Relaxed structures: ZnAu11Ga9Sb9

A second Zn atom was put on Au sites at different distances from the first, in Zn-doped Au4Ga3Sb3. All runs used one cell of 30 atoms, in which the atoms and the lattice relaxed.

ZnAu11Ga9Sb9 (P31m), relaxed in r2SCAN:
{"group": "P31m", "cell": {"a": 7.641, "c": 13.084}, "sites": [["Au", "1a", 0, 0, 0.2887], ["Au", "2b", "1/3", "2/3", 0.2913], ["Au", "2b", "1/3", "2/3", 0.5152], ["Au", "3c", 0, 0.3304, 0.7711], ["Au", "3c", 0, 0.3342, 0.001], ["Ga", "1a", 0, 0, 0.702], ["Ga", "2b", "1/3", "2/3", 0.7122], ["Ga", "3c", 0, 0.3305, 0.5738], ["Ga", "3c", 0, 0.3341, 0.2253], ["Sb", "1a", 0, 0, 0.0778], ["Sb", "2b", "1/3", "2/3", 0.0815], ["Sb", "3c", 0, 0.6642, 0.8733], ["Sb", "3c", 0, 0.669, 0.4071], ["Zn", "1a", 0, 0, 0.5023]]}

ZnAu11Ga9Sb9 (P31m), relaxed in PBEsol:
{"group": "P31m", "cell": {"a": 7.615, "c": 12.918}, "sites": [["Au", "1a", 0, 0, 0.291], ["Au", "2b", "1/3", "2/3", 0.2903], ["Au", "2b", "1/3", "2/3", 0.5133], ["Au", "3c", 0, 0.331, 0.7724], ["Au", "3c", 0, 0.3335, 0.0004], ["Ga", "1a", 0, 0, 0.7049], ["Ga", "2b", "1/3", "2/3", 0.7125], ["Ga", "3c", 0, 0.3307, 0.5729], ["Ga", "3c", 0, 0.3337, 0.2265], ["Sb", "1a", 0, 0, 0.0775], ["Sb", "2b", "1/3", "2/3", 0.0786], ["Sb", "3c", 0, 0.6649, 0.8764], ["Sb", "3c", 0, 0.6677, 0.4047], ["Zn", "1a", 0, 0, 0.5035]]}

Zn2Au10Ga9Sb9 (P31m), close pair, relaxed in r2SCAN:
{"group": "P31m", "cell": {"a": 7.589, "c": 13.198}, "sites": [["Au", "2b", "1/3", "2/3", 0.2875], ["Au", "2b", "1/3", "2/3", 0.5111], ["Au", "3c", 0, 0.3292, 0.9976], ["Au", "3c", 0, 0.3343, 0.7708], ["Ga", "1a", 0, 0, 0.7071], ["Ga", "2b", "1/3", "2/3", 0.7078], ["Ga", "3c", 0, 0.3315, 0.2216], ["Ga", "3c", 0, 0.3321, 0.5746], ["Sb", "1a", 0, 0, 0.0976], ["Sb", "2b", "1/3", "2/3", 0.0792], ["Sb", "3c", 0, 0.6707, 0.8748], ["Sb", "3c", 0, 0.6715, 0.4046], ["Zn", "1a", 0, 0, 0.306], ["Zn", "1a", 0, 0, 0.5121]]}

Zn2Au10Ga9Sb9 (P31m), close pair, relaxed in PBEsol:
{"group": "P31m", "cell": {"a": 7.572, "c": 13.012}, "sites": [["Au", "2b", "1/3", "2/3", 0.4895], ["Au", "2b", "1/3", "2/3", 0.7116], ["Au", "3c", 0, 0.6665, 0.2278], ["Au", "3c", 0, 0.6694, 0.0019], ["Ga", "1a", 0, 0, 0.2923], ["Ga", "2b", "1/3", "2/3", 0.2906], ["Ga", "3c", 0, 0.6679, 0.4265], ["Ga", "3c", 0, 0.6693, 0.7758], ["Sb", "1a", 0, 0, 0.9103], ["Sb", "2b", "1/3", "2/3", 0.9221], ["Sb", "3c", 0, 0.3289, 0.5969], ["Sb", "3c", 0, 0.3312, 0.1227], ["Zn", "1a", 0, 0, 0.4901], ["Zn", "1a", 0, 0, 0.699]]}

Zn2Au10Ga9Sb9 (Cm), middle pair, relaxed in r2SCAN:
{"group": "Cm", "cell": {"a": 7.572, "b": 13.149, "c": 13.236, "beta": 92.75}, "sites": [["Au", "2a", 0.1895, 0.5, 0.7093], ["Au", "2a", 0.4867, 0.5, 0.0089], ["Au", "4b", 0.1659, 0.1652, 0.4838], ["Au", "4b", 0.1915, 0.1671, 0.7086], ["Au", "4b", 0.4835, 0.1661, 0.0032], ["Au", "4b", 0.4963, 0.1651, 0.2322], ["Ga", "2a", 0.0203, 0, 0.7751], ["Ga", "2a", 0.1706, 0.5, 0.3], ["Ga", "2a", 0.4942, 0.5, 0.4153], ["Ga", "4b", 0.0205, 0.3332, 0.7768], ["Ga", "4b", 0.1631, 0.1641, 0.2888], ["Ga", "4b", 0.4992, 0.1645, 0.427], ["Sb", "2a", 0.1527, 0.5, 0.9186], ["Sb", "2a", 0.3225, 0, 0.1235], ["Sb", "2a", 0.3432, 0, 0.5959], ["Sb", "4b", 0.1471, 0.1663, 0.9159], ["Sb", "4b", 0.3209, 0.3324, 0.1272], ["Sb", "4b", 0.3413, 0.334, 0.5923], ["Zn", "2a", 0.1679, 0.5, 0.4975], ["Zn", "2a", 0.4939, 0.5, 0.2185]]}

Zn2Au10Ga9Sb9 (Cm), middle pair, relaxed in PBEsol:
{"group": "Cm", "cell": {"a": 7.565, "b": 13.164, "c": 12.977, "beta": 91.34}, "sites": [["Au", "2a", 0.0007, 0, 0.0053], ["Au", "2a", 0.1701, 0.5, 0.7096], ["Au", "4b", 0.0047, 0.335, 0.2298], ["Au", "4b", 0.1606, 0.1654, 0.4859], ["Au", "4b", 0.1708, 0.167, 0.7092], ["Au", "4b", 0.4976, 0.1662, 0.0019], ["Ga", "2a", 0.0045, 0, 0.7736], ["Ga", "2a", 0.1751, 0.5, 0.2969], ["Ga", "2a", 0.4919, 0.5, 0.4185], ["Ga", "4b", 0.0039, 0.3333, 0.7747], ["Ga", "4b", 0.1685, 0.1648, 0.2876], ["Ga", "4b", 0.4968, 0.165, 0.4279], ["Sb", "2a", 0.165, 0.5, 0.9223], ["Sb", "2a", 0.3325, 0, 0.5968], ["Sb", "2a", 0.3348, 0, 0.1216], ["Sb", "4b", 0.1611, 0.167, 0.9204], ["Sb", "4b", 0.3307, 0.3341, 0.5947], ["Sb", "4b", 0.3352, 0.3329, 0.1248], ["Zn", "2a", 0.004, 0, 0.2191], ["Zn", "2a", 0.1618, 0.5, 0.4969]]}

Zn2Au10Ga9Sb9 (P3), far pair, relaxed in r2SCAN:
{"group": "P3", "cell": {"a": 7.598, "c": 13.178}, "sites": [["Au", "1a", 0, 0, 0.48], ["Au", "1b", "1/3", "2/3", 0.715], ["Au", "1c", "2/3", "1/3", 0.4885], ["Au", "1c", "2/3", "1/3", 0.7121], ["Au", "3d", 0.0026, 0.6642, 0.2292], ["Au", "3d", 0.3284, 0.3276, 0.0016], ["Ga", "1a", 0, 0, 0.285], ["Ga", "1b", "1/3", "2/3", 0.3012], ["Ga", "1c", "2/3", "1/3", 0.2915], ["Ga", "3d", 0.0023, 0.6651, 0.4256], ["Ga", "3d", 0.3315, 0.3306, 0.7782], ["Sb", "1a", 0, 0, 0.8983], ["Sb", "1b", "1/3", "2/3", 0.9243], ["Sb", "1c", "2/3", "1/3", 0.9207], ["Sb", "3d", 0.0037, 0.3358, 0.5955], ["Sb", "3d", 0.3282, 0.0017, 0.1261], ["Zn", "1a", 0, 0, 0.6892], ["Zn", "1b", "1/3", "2/3", 0.4998]]}

Zn2Au10Ga9Sb9 (P3), far pair, relaxed in PBEsol:
{"group": "P3", "cell": {"a": 7.595, "c": 12.934}, "sites": [["Au", "1a", 0, 0, 0.4857], ["Au", "1b", "1/3", "2/3", 0.7118], ["Au", "1c", "2/3", "1/3", 0.4889], ["Au", "1c", "2/3", "1/3", 0.7118], ["Au", "3d", 0.0022, 0.6658, 0.2278], ["Au", "3d", 0.3299, 0.3296, 0.0005], ["Ga", "1a", 0, 0, 0.2864], ["Ga", "1b", "1/3", "2/3", 0.2968], ["Ga", "1c", "2/3", "1/3", 0.2893], ["Ga", "3d", 0.0024, 0.6656, 0.4273], ["Ga", "3d", 0.3303, 0.3297, 0.775], ["Sb", "1a", 0, 0, 0.9089], ["Sb", "1b", "1/3", "2/3", 0.9243], ["Sb", "1c", "2/3", "1/3", 0.923], ["Sb", "3d", 0.0025, 0.3354, 0.5968], ["Sb", "3d", 0.3308, 0.0014, 0.1234], ["Zn", "1a", 0, 0, 0.6969], ["Zn", "1b", "1/3", "2/3", 0.4977]]}
